Relaxed surfaces of CoAu7Sb12Bi4 (R-3)

Miller indices refer to the conventional cell with roughly a = 9.5 Å, c = 23.3 Å. A slab's termination, or an adsorbate's site, needn't be the most stable one. Unless it was free, the lattice is the bulk crystal's, which may come from another functional.

A (01-12) slab (14 Au, 8 Bi, 2 Co and 24 Sb atoms), relaxed in r2SCAN with the first 24 atoms held:
48
Lattice="9.4131 0 0 0 9.6232 0 0 0 26.3839" pbc="T T F"
Sb 2.33 6.054 10.745
Sb 7.203 1.157 10.813
Sb 1.095 2.249 10.833
Sb 5.876 7.235 10.775
Co 0 0 11.586
Au 4.707 0 11.586
Au 0 4.812 11.586
Au 4.707 4.812 11.586
Sb 8.318 7.374 12.339
Sb 3.538 2.388 12.397
Sb 7.083 3.569 12.427
Sb 2.21 8.466 12.359
Sb 0.089 1.091 13.957
Bi 6.011 0 14.073
Bi 1.318 4.812 14.063
Sb 4.808 5.993 14.134
Au 2.46 2.406 14.95
Au 7.166 2.406 14.95
Au 2.46 7.217 14.95
Au 7.166 7.217 14.95
Bi 3.601 0 15.836
Bi 8.321 4.812 15.826
Sb 0.111 8.442 15.765
Sb 4.83 3.72 15.942
Bi 6.277 0.329 7.065
Bi 1.545 5.139 7.118
Sb 4.849 6.494 7.382
Sb 0.139 1.64 7.477
Au 7.195 7.637 8.336
Au 7.205 2.655 8.407
Au 2.448 2.813 8.402
Au 2.507 7.506 8.386
Bi 3.805 0.319 8.844
Sb 4.854 3.995 8.866
Bi 8.47 5.118 8.856
Sb 0.152 8.831 9.109
Sb 7.571 1.582 17.625
Sb 1.697 2.731 17.644
Sb 2.992 6.322 17.646
Sb 6.312 7.393 17.694
Co 5.185 5.057 17.971
Au 0.549 0.306 18.145
Au 5.254 0.37 18.222
Au 0.573 5.214 18.193
Sb 7.423 4.236 18.839
Sb 4.273 2.917 18.992
Sb 8.888 7.562 19.066
Sb 2.924 8.865 19.053

A (01-12) slab (14 Au, 8 Bi, 2 Co and 24 Sb atoms), relaxed in r2SCAN with the first 32 atoms held:
48
Lattice="9.4131 0 0 0 9.6232 0 0 0 26.3839" pbc="T T F"
Bi 6.277 0.329 5.815
Bi 1.545 5.139 5.868
Sb 4.849 6.494 6.132
Sb 0.139 1.64 6.227
Au 2.507 7.506 7.136
Au 7.195 7.637 7.086
Au 7.205 2.655 7.157
Au 2.448 2.813 7.152
Bi 3.805 0.319 7.594
Sb 4.854 3.995 7.616
Bi 8.47 5.118 7.606
Sb 0.152 8.831 7.859
Sb 2.33 6.054 9.495
Sb 5.876 7.235 9.525
Sb 7.203 1.157 9.563
Sb 1.095 2.249 9.583
Co 0 0 10.336
Au 4.707 0 10.336
Au 0 4.812 10.336
Au 4.707 4.812 10.336
Sb 3.538 2.388 11.147
Sb 8.318 7.374 11.089
Sb 2.21 8.466 11.109
Sb 7.083 3.569 11.177
Sb 0.089 1.091 12.707
Bi 6.011 0 12.823
Bi 1.318 4.812 12.813
Sb 4.808 5.993 12.884
Au 2.46 2.406 13.7
Au 7.166 2.406 13.7
Au 2.46 7.217 13.7
Au 7.166 7.217 13.7
Sb 0.118 8.381 14.475
Bi 3.532 0.001 14.62
Sb 4.861 3.68 14.586
Bi 8.244 4.817 14.582
Sb 7.591 1.572 16.365
Sb 1.704 2.728 16.382
Sb 3.011 6.292 16.372
Sb 6.317 7.391 16.436
Co 5.205 5.028 16.643
Au 0.562 0.293 16.866
Au 0.583 5.199 16.916
Au 5.275 0.362 16.956
Sb 7.433 4.224 17.578
Sb 4.299 2.915 17.695
Sb 8.909 7.55 17.779
Sb 2.94 8.846 17.771

A (01-12) slab with CO2H added as an adsorbate (14 Au, 8 Bi, 1 C, 2 Co, 1 H, 2 O and 24 Sb atoms), relaxed in r2SCAN with the first 32 atoms held:
52
Lattice="9.4131 0 0 0 9.6232 0 0 0 26.3839" pbc="T T F"
Bi 6.277 0.329 5.815
Bi 1.545 5.139 5.868
Sb 4.849 6.494 6.132
Sb 0.139 1.64 6.227
Au 2.507 7.506 7.136
Au 7.195 7.637 7.086
Au 7.205 2.655 7.157
Au 2.448 2.813 7.152
Bi 3.805 0.319 7.594
Sb 4.854 3.995 7.616
Bi 8.47 5.118 7.606
Sb 0.152 8.831 7.859
Sb 2.33 6.054 9.495
Sb 5.876 7.235 9.525
Sb 7.203 1.157 9.563
Sb 1.095 2.249 9.583
Co 0 0 10.336
Au 4.707 0 10.336
Au 0 4.812 10.336
Au 4.707 4.812 10.336
Sb 3.538 2.388 11.147
Sb 8.318 7.374 11.089
Sb 2.21 8.466 11.109
Sb 7.083 3.569 11.177
Sb 0.089 1.091 12.707
Bi 6.011 0 12.823
Bi 1.318 4.812 12.813
Sb 4.808 5.993 12.884
Au 2.46 2.406 13.7
Au 7.166 2.406 13.7
Au 2.46 7.217 13.7
Au 7.166 7.217 13.7
Sb 0.111 8.37 14.483
Sb 4.88 3.724 14.645
Bi 8.257 4.805 14.587
Bi 3.539 9.62 14.608
Sb 7.586 1.539 16.329
Sb 2.985 6.307 16.335
Sb 1.757 2.708 16.397
Sb 6.323 7.363 16.393
Au 0.573 0.295 16.839
Au 5.284 0.312 16.921
Co 5.19 5.076 16.949
Au 0.603 5.166 16.91
Sb 7.497 4.14 17.582
Sb 8.927 7.533 17.708
Sb 4.291 2.781 17.799
Sb 2.931 8.838 17.763
C 4.867 5.714 18.718
O 3.769 5.96 19.196
O 5.96 5.92 19.526
H 5.608 6.231 20.378

A (01-12) slab with CO2H added as an adsorbate (14 Au, 8 Bi, 1 C, 2 Co, 1 H, 2 O and 24 Sb atoms), relaxed in r2SCAN with the first 36 atoms held:
52
Lattice="9.4131 0 0 0 9.6232 0 0 0 26.3839" pbc="T T F"
Sb 4.273 2.917 6.142
Sb 8.888 7.562 6.068
Sb 2.924 8.865 6.081
Sb 7.423 4.236 6.295
Au 5.254 0.37 6.912
Au 0.573 5.214 6.941
Au 0.549 0.306 6.989
Co 5.185 5.057 7.163
Sb 6.312 7.393 7.44
Sb 7.571 1.582 7.509
Sb 1.697 2.731 7.49
Sb 2.992 6.322 7.488
Sb 4.83 3.72 9.192
Bi 3.601 0 9.298
Bi 8.321 4.812 9.308
Sb 0.111 8.442 9.369
Au 2.46 2.406 10.184
Au 7.166 2.406 10.184
Au 2.46 7.217 10.184
Au 7.166 7.217 10.184
Sb 4.808 5.993 11
Bi 6.011 0 11.06
Bi 1.318 4.812 11.071
Sb 0.089 1.091 11.177
Sb 3.538 2.388 12.737
Sb 7.083 3.569 12.707
Sb 8.318 7.374 12.795
Sb 2.21 8.466 12.775
Co 0 0 13.548
Au 4.707 0 13.548
Au 0 4.812 13.548
Au 4.707 4.812 13.548
Sb 7.203 1.157 14.321
Sb 1.095 2.249 14.301
Sb 2.33 6.054 14.389
Sb 5.876 7.235 14.359
Sb 0.106 8.704 16.014
Bi 3.772 0.267 16.32
Sb 4.814 3.984 16.302
Bi 8.405 5.064 16.278
Au 7.094 2.589 16.841
Au 2.475 7.445 16.785
Au 7.133 7.6 16.826
Au 2.479 2.755 16.891
Sb 0.115 1.585 17.495
Sb 4.809 6.466 17.819
Bi 1.459 5.101 18.059
Bi 6.152 0.257 18.162
C 0.233 0.8 19.602
H 2.049 1.36 19.587
O 8.712 0.301 20.16
O 1.431 0.923 20.196

A (01-12) slab with CO2H added as an adsorbate (14 Au, 8 Bi, 1 C, 2 Co, 1 H, 2 O and 24 Sb atoms), relaxed in r2SCAN with the first 32 atoms held:
52
Lattice="9.4131 0 0 0 9.6232 0 0 0 26.3839" pbc="T T F"
Bi 6.277 0.329 5.815
Bi 1.545 5.139 5.868
Sb 4.849 6.494 6.132
Sb 0.139 1.64 6.227
Au 2.507 7.506 7.136
Au 7.195 7.637 7.086
Au 7.205 2.655 7.157
Au 2.448 2.813 7.152
Bi 3.805 0.319 7.594
Sb 4.854 3.995 7.616
Bi 8.47 5.118 7.606
Sb 0.152 8.831 7.859
Sb 2.33 6.054 9.495
Sb 5.876 7.235 9.525
Sb 7.203 1.157 9.563
Sb 1.095 2.249 9.583
Co 0 0 10.336
Au 4.707 0 10.336
Au 0 4.812 10.336
Au 4.707 4.812 10.336
Sb 3.538 2.388 11.147
Sb 8.318 7.374 11.089
Sb 2.21 8.466 11.109
Sb 7.083 3.569 11.177
Sb 0.089 1.091 12.707
Bi 6.011 0 12.823
Bi 1.318 4.812 12.813
Sb 4.808 5.993 12.884
Au 2.46 2.406 13.7
Au 7.166 2.406 13.7
Au 2.46 7.217 13.7
Au 7.166 7.217 13.7
Bi 8.311 4.827 14.49
Sb 0.112 8.414 14.459
Bi 3.547 9.618 14.598
Sb 4.853 3.742 14.668
Sb 7.508 1.353 16.366
Sb 1.635 2.611 16.398
Sb 2.876 6.239 16.361
Sb 6.275 7.294 16.376
Au 0.507 0.149 16.904
Co 5.07 4.945 16.89
Au 5.167 0.2 16.96
Au 0.505 5.102 17.018
Sb 7.357 4.108 17.389
Sb 4.139 2.657 17.783
Sb 8.793 7.441 17.87
Sb 2.843 8.711 17.88
O 4.963 5.553 18.804
O 6.823 4.509 19.553
C 5.778 5.213 19.693
H 5.573 5.563 20.714

A (01-12) slab with CO2H added as an adsorbate (14 Au, 8 Bi, 1 C, 2 Co, 1 H, 2 O and 24 Sb atoms), relaxed in r2SCAN with the first 32 atoms held:
52
Lattice="9.4131 0 0 0 9.6232 0 0 0 26.3839" pbc="T T F"
Bi 6.277 0.329 5.815
Bi 1.545 5.139 5.868
Sb 4.849 6.494 6.132
Sb 0.139 1.64 6.227
Au 2.507 7.506 7.136
Au 7.195 7.637 7.086
Au 7.205 2.655 7.157
Au 2.448 2.813 7.152
Bi 3.805 0.319 7.594
Sb 4.854 3.995 7.616
Bi 8.47 5.118 7.606
Sb 0.152 8.831 7.859
Sb 2.33 6.054 9.495
Sb 5.876 7.235 9.525
Sb 7.203 1.157 9.563
Sb 1.095 2.249 9.583
Co 0 0 10.336
Au 4.707 0 10.336
Au 0 4.812 10.336
Au 4.707 4.812 10.336
Sb 3.538 2.388 11.147
Sb 8.318 7.374 11.089
Sb 2.21 8.466 11.109
Sb 7.083 3.569 11.177
Sb 0.089 1.091 12.707
Bi 6.011 0 12.823
Bi 1.318 4.812 12.813
Sb 4.808 5.993 12.884
Au 2.46 2.406 13.7
Au 7.166 2.406 13.7
Au 2.46 7.217 13.7
Au 7.166 7.217 13.7
Sb 0.086 8.343 14.481
Bi 8.249 4.817 14.58
Bi 3.541 9.62 14.582
Sb 4.895 3.755 14.688
Sb 7.587 1.515 16.316
Sb 2.974 6.288 16.311
Sb 1.759 2.681 16.384
Sb 6.298 7.321 16.546
Au 0.587 0.289 16.825
Au 5.28 0.288 16.888
Co 5.143 5.001 16.894
Au 0.6 5.111 16.889
Sb 7.475 4.102 17.583
Sb 8.994 7.506 17.638
Sb 4.284 2.706 17.779
Sb 2.93 8.819 17.774
O 4.822 5.473 18.813
O 5.988 7.392 18.936
C 5.291 6.472 19.421
H 5.052 6.533 20.494

A (01-12) slab with CO2H added as an adsorbate (14 Au, 8 Bi, 1 C, 2 Co, 1 H, 2 O and 24 Sb atoms), relaxed in r2SCAN with the first 32 atoms held:
52
Lattice="9.4131 0 0 0 9.6232 0 0 0 26.3839" pbc="T T F"
Bi 6.277 0.329 5.815
Bi 1.545 5.139 5.868
Sb 4.849 6.494 6.132
Sb 0.139 1.64 6.227
Au 2.507 7.506 7.136
Au 7.195 7.637 7.086
Au 7.205 2.655 7.157
Au 2.448 2.813 7.152
Bi 3.805 0.319 7.594
Sb 4.854 3.995 7.616
Bi 8.47 5.118 7.606
Sb 0.152 8.831 7.859
Sb 2.33 6.054 9.495
Sb 5.876 7.235 9.525
Sb 7.203 1.157 9.563
Sb 1.095 2.249 9.583
Co 0 0 10.336
Au 4.707 0 10.336
Au 0 4.812 10.336
Au 4.707 4.812 10.336
Sb 3.538 2.388 11.147
Sb 8.318 7.374 11.089
Sb 2.21 8.466 11.109
Sb 7.083 3.569 11.177
Sb 0.089 1.091 12.707
Bi 6.011 0 12.823
Bi 1.318 4.812 12.813
Sb 4.808 5.993 12.884
Au 2.46 2.406 13.7
Au 7.166 2.406 13.7
Au 2.46 7.217 13.7
Au 7.166 7.217 13.7
Sb 0.123 8.413 14.437
Sb 4.863 3.689 14.585
Bi 8.259 4.808 14.585
Bi 3.54 9.615 14.627
Sb 7.575 1.549 16.377
Sb 1.712 2.695 16.385
Sb 2.973 6.272 16.388
Sb 6.211 7.36 16.415
Co 5.177 4.998 16.659
Au 0.563 0.318 16.95
Au 5.243 0.344 16.957
Au 0.564 5.119 16.966
Sb 7.407 4.166 17.603
Sb 8.881 7.526 17.598
Sb 4.292 2.884 17.716
Sb 2.925 8.829 17.826
O 8.134 7.333 19.586
O 0.911 7.258 20.022
C 9.158 7.251 20.384
H 8.878 7.175 21.447

A (01-12) slab (14 Au, 8 Bi, 2 Co and 24 Sb atoms), relaxed in HSE06+D4 with the first 32 atoms held:
48
Lattice="9.4131 0 0 0 9.6232 0 0 0 26.3839" pbc="T T F"
Bi 6.277 0.329 5.815
Bi 1.545 5.139 5.868
Sb 4.849 6.494 6.132
Sb 0.139 1.64 6.227
Au 2.507 7.506 7.136
Au 7.195 7.637 7.086
Au 7.205 2.655 7.157
Au 2.448 2.813 7.152
Bi 3.805 0.319 7.594
Sb 4.854 3.995 7.616
Bi 8.47 5.118 7.606
Sb 0.152 8.831 7.859
Sb 2.33 6.054 9.495
Sb 5.876 7.235 9.525
Sb 7.203 1.157 9.563
Sb 1.095 2.249 9.583
Co 0 0 10.336
Au 4.707 0 10.336
Au 0 4.812 10.336
Au 4.707 4.812 10.336
Sb 3.538 2.388 11.147
Sb 8.318 7.374 11.089
Sb 2.21 8.466 11.109
Sb 7.083 3.569 11.177
Sb 0.089 1.091 12.707
Bi 6.011 0 12.823
Bi 1.318 4.812 12.813
Sb 4.808 5.993 12.884
Au 2.46 2.406 13.7
Au 7.166 2.406 13.7
Au 2.46 7.217 13.7
Au 7.166 7.217 13.7
Sb 0.114 8.325 14.431
Bi 3.512 0.007 14.527
Sb 4.874 3.677 14.533
Bi 8.223 4.821 14.494
Sb 7.643 1.658 16.304
Sb 1.795 2.812 16.327
Sb 3.067 6.314 16.254
Sb 6.307 7.466 16.34
Co 5.28 5.095 16.525
Au 0.632 0.442 16.781
Au 5.337 0.42 16.825
Au 0.644 5.217 16.759
Sb 9.017 7.63 17.387
Sb 7.5 4.291 17.484
Sb 4.411 2.954 17.565
Sb 2.996 8.905 17.593

A (01-12) slab with CO2H added as an adsorbate (14 Au, 8 Bi, 1 C, 2 Co, 1 H, 2 O and 24 Sb atoms), relaxed in HSE06+D4 with the first 32 atoms held:
52
Lattice="9.4131 0 0 0 9.6232 0 0 0 26.3839" pbc="T T F"
Bi 6.277 0.329 5.815
Bi 1.545 5.139 5.868
Sb 4.849 6.494 6.132
Sb 0.139 1.64 6.227
Au 2.507 7.506 7.136
Au 7.195 7.637 7.086
Au 7.205 2.655 7.157
Au 2.448 2.813 7.152
Bi 3.805 0.319 7.594
Sb 4.854 3.995 7.616
Bi 8.47 5.118 7.606
Sb 0.152 8.831 7.859
Sb 2.33 6.054 9.495
Sb 5.876 7.235 9.525
Sb 7.203 1.157 9.563
Sb 1.095 2.249 9.583
Co 0 0 10.336
Au 4.707 0 10.336
Au 0 4.812 10.336
Au 4.707 4.812 10.336
Sb 3.538 2.388 11.147
Sb 8.318 7.374 11.089
Sb 2.21 8.466 11.109
Sb 7.083 3.569 11.177
Sb 0.089 1.091 12.707
Bi 6.011 0 12.823
Bi 1.318 4.812 12.813
Sb 4.808 5.993 12.884
Au 2.46 2.406 13.7
Au 7.166 2.406 13.7
Au 2.46 7.217 13.7
Au 7.166 7.217 13.7
Sb 0.113 8.317 14.435
Bi 3.51 0.008 14.528
Bi 8.232 4.811 14.52
Sb 4.894 3.722 14.581
Sb 7.629 1.626 16.278
Sb 1.821 2.791 16.341
Sb 3.027 6.327 16.26
Sb 6.301 7.427 16.304
Au 0.621 0.426 16.765
Au 5.339 0.37 16.801
Au 0.642 5.189 16.792
Co 5.225 5.128 16.863
Sb 9.001 7.605 17.39
Sb 7.535 4.212 17.511
Sb 2.972 8.901 17.6
Sb 4.367 2.821 17.696
C 4.915 5.771 18.621
O 3.817 6.045 19.073
O 5.987 5.951 19.439
H 5.634 6.271 20.284

A (01-12) slab with CO2H added as an adsorbate (14 Au, 8 Bi, 1 C, 2 Co, 1 H, 2 O and 24 Sb atoms), relaxed in HSE06+D4 with the first 32 atoms held:
52
Lattice="9.4131 0 0 0 9.6232 0 0 0 26.3839" pbc="T T F"
Bi 6.277 0.329 5.815
Bi 1.545 5.139 5.868
Sb 4.849 6.494 6.132
Sb 0.139 1.64 6.227
Au 2.507 7.506 7.136
Au 7.195 7.637 7.086
Au 7.205 2.655 7.157
Au 2.448 2.813 7.152
Bi 3.805 0.319 7.594
Sb 4.854 3.995 7.616
Bi 8.47 5.118 7.606
Sb 0.152 8.831 7.859
Sb 2.33 6.054 9.495
Sb 5.876 7.235 9.525
Sb 7.203 1.157 9.563
Sb 1.095 2.249 9.583
Co 0 0 10.336
Au 4.707 0 10.336
Au 0 4.812 10.336
Au 4.707 4.812 10.336
Sb 3.538 2.388 11.147
Sb 8.318 7.374 11.089
Sb 2.21 8.466 11.109
Sb 7.083 3.569 11.177
Sb 0.089 1.091 12.707
Bi 6.011 0 12.823
Bi 1.318 4.812 12.813
Sb 4.808 5.993 12.884
Au 2.46 2.406 13.7
Au 7.166 2.406 13.7
Au 2.46 7.217 13.7
Au 7.166 7.217 13.7
Sb 0.096 8.304 14.419
Bi 3.51 0.004 14.506
Bi 8.232 4.817 14.514
Sb 4.914 3.754 14.62
Sb 3.008 6.304 16.242
Sb 7.63 1.594 16.27
Sb 1.819 2.762 16.336
Sb 6.3 7.38 16.399
Au 5.34 0.328 16.756
Au 0.63 0.408 16.764
Au 0.631 5.144 16.794
Co 5.18 5.053 16.835
Sb 9.029 7.582 17.337
Sb 7.513 4.171 17.511
Sb 2.975 8.879 17.605
Sb 4.366 2.729 17.675
O 4.864 5.527 18.7
O 6.099 7.389 18.851
C 5.367 6.502 19.318
H 5.11 6.553 20.388

A (01-12) slab with CO2H added as an adsorbate (14 Au, 8 Bi, 1 C, 2 Co, 1 H, 2 O and 24 Sb atoms), relaxed in HSE06+D4 with the first 32 atoms held:
52
Lattice="9.4131 0 0 0 9.6232 0 0 0 26.3839" pbc="T T F"
Bi 6.277 0.329 5.815
Bi 1.545 5.139 5.868
Sb 4.849 6.494 6.132
Sb 0.139 1.64 6.227
Au 2.507 7.506 7.136
Au 7.195 7.637 7.086
Au 7.205 2.655 7.157
Au 2.448 2.813 7.152
Bi 3.805 0.319 7.594
Sb 4.854 3.995 7.616
Bi 8.47 5.118 7.606
Sb 0.152 8.831 7.859
Sb 2.33 6.054 9.495
Sb 5.876 7.235 9.525
Sb 7.203 1.157 9.563
Sb 1.095 2.249 9.583
Co 0 0 10.336
Au 4.707 0 10.336
Au 0 4.812 10.336
Au 4.707 4.812 10.336
Sb 3.538 2.388 11.147
Sb 8.318 7.374 11.089
Sb 2.21 8.466 11.109
Sb 7.083 3.569 11.177
Sb 0.089 1.091 12.707
Bi 6.011 0 12.823
Bi 1.318 4.812 12.813
Sb 4.808 5.993 12.884
Au 2.46 2.406 13.7
Au 7.166 2.406 13.7
Au 2.46 7.217 13.7
Au 7.166 7.217 13.7
Bi 8.289 4.841 14.403
Sb 0.111 8.413 14.393
Bi 3.515 9.619 14.537
Sb 4.866 3.727 14.591
Sb 7.544 1.374 16.294
Sb 1.661 2.637 16.334
Sb 2.888 6.216 16.266
Sb 6.281 7.306 16.302
Au 0.53 0.183 16.798
Au 5.217 0.202 16.832
Co 5.085 4.951 16.817
Au 0.517 5.097 16.899
Sb 7.38 4.119 17.275
Sb 4.185 2.635 17.671
Sb 8.829 7.442 17.716
Sb 2.867 8.723 17.694
O 4.983 5.551 18.684
O 6.83 4.508 19.426
C 5.794 5.21 19.569
H 5.586 5.564 20.587
